Relaxed surfaces of SbAs (Pnma)

Miller indices refer to the conventional cell with roughly a = 11.5 Å, b = 4.0 Å, c = 4.5 Å. A slab's termination, or an adsorbate's site, needn't be the most stable one. Unless it was free, the lattice is the bulk crystal's, which may come from another functional.

A (001) slab (12 As and 12 Sb atoms), relaxed in r2SCAN+rVV10:
24
Lattice="3.9816 0 0 0 11.5914 0 0 0 29.6717" pbc="T T F"
Sb 0.995 10.807 7.816
As 0.995 1.711 8.872
Sb 2.986 7.336 9.447
As 2.986 10 9.398
Sb 2.986 1.385 10.663
As 2.986 4.016 11.143
As 0.995 7.319 11.259
Sb 0.995 9.948 11.915
Sb 0.995 4.148 12.948
As 0.995 1.551 13.605
As 2.986 9.867 13.708
Sb 2.986 7.269 14.274
Sb 2.986 1.474 15.398
As 2.986 4.071 15.964
As 0.995 7.347 16.067
Sb 0.995 9.943 16.724
Sb 0.995 4.152 17.757
As 0.995 1.524 18.413
As 2.986 9.811 18.529
Sb 2.986 7.18 19.009
Sb 2.986 1.54 20.225
As 2.986 4.204 20.273
As 0.995 7.506 20.799
Sb 0.995 5.011 21.855
